Relaxed crystal structures

MnZn (Pmma), relaxed in r2SCAN:
{"group": "Pmma", "cell": {"a": 4.371, "b": 2.912, "c": 4.427}, "sites": [["Mn", "2e", 0.25, 0, 0.3044], ["Zn", "2f", 0.25, 0.5, 0.8046]]}

MnGe (P63/mmc), no spin, relaxed in r2SCAN:
{"group": "P6_3/mmc", "cell": {"a": 3.104, "c": 6.331}, "sites": [["Mn", "2a", 0, 0, 0], ["Ge", "2c", "1/3", "2/3", 0.25]]}
